Relaxed point defects in La3Cu3Ni2 (Cmcm)

Each is one defect in a periodic cell, named by the atoms that it adds and removes. Nearby atoms may have rearranged, and its site needn't be the most stable one. Unless it was free, the lattice is the bulk crystal's, which may come from another functional.

One interstitial H atom (Cu24HLa24Ni16), relaxed in r2SCAN with the lattice free:
65
Lattice="0.0012 0.0062 8.3367 7.7904 -0.0269 -20.8405 -1.9817 20.7062 -20.8268" pbc="T T T"
La 5.835 18.767 -38.543
La 5.838 18.766 -34.377
La 5.855 14.929 -32.294
Cu 3.89 17.539 -32.296
Cu 3.877 20.034 -32.292
La 5.829 11.691 -30.22
Cu 3.895 16.265 -30.211
La 5.834 14.953 -28.136
Cu 3.889 17.55 -28.121
Cu 3.874 20.045 -28.124
Ni 5.841 8.253 -26.051
La 5.844 11.688 -26.053
Ni 3.901 13.823 -26.035
Cu 3.896 16.256 -26.038
La 1.93 18.772 -26.04
Ni 5.822 6.869 -23.978
Ni 3.896 12.459 -23.971
La 1.928 14.934 -23.961
Cu -0.022 20.048 -23.955
Ni 5.838 8.215 -21.895
Ni 3.9 13.853 -21.918
La 1.932 18.776 -21.873
H 3.884 11.118 -20.358
Cu 5.812 4.412 -19.804
Ni 5.858 6.835 -19.799
La 3.875 8.816 -19.785
La 1.951 14.96 -19.8
Cu -0.008 17.554 -19.793
Cu -0.021 20.053 -19.787
Ni 3.901 12.54 -19.731
Cu 5.819 3.124 -17.717
La 1.953 11.696 -17.725
Cu 0.006 16.248 -17.708
Cu 5.824 4.429 -15.637
La 3.872 8.975 -15.63
Cu 0.001 17.557 -15.624
Cu 5.822 3.127 -13.553
La 3.869 5.697 -13.57
Ni 1.9 8.229 -13.562
La 1.962 11.704 -13.555
Ni 0 13.804 -13.577
Cu 5.841 0.63 -13.549
Cu -0.004 16.25 -13.54
La 3.877 1.894 -11.465
Ni 1.871 6.852 -11.469
Ni 0.037 12.414 -11.491
Cu 5.841 0.634 -9.384
La 3.87 5.709 -9.364
Ni 1.897 8.262 -9.381
Ni 0.014 13.808 -9.414
La 3.879 1.903 -7.297
Cu 1.912 4.443 -7.3
Ni 1.905 6.891 -7.309
La -0.027 9.033 -7.313
Ni -0.033 12.42 -7.325
Cu 1.936 0.644 -5.214
Cu 1.921 3.141 -5.217
La -0.025 5.771 -5.218
Cu 1.923 4.435 -3.131
La -0.023 9.033 -3.145
La -0.026 5.773 -1.051
Cu 1.937 0.647 -1.045
Cu 1.926 3.145 -1.045
La -0.015 1.93 1.037
La -0.014 1.934 5.207
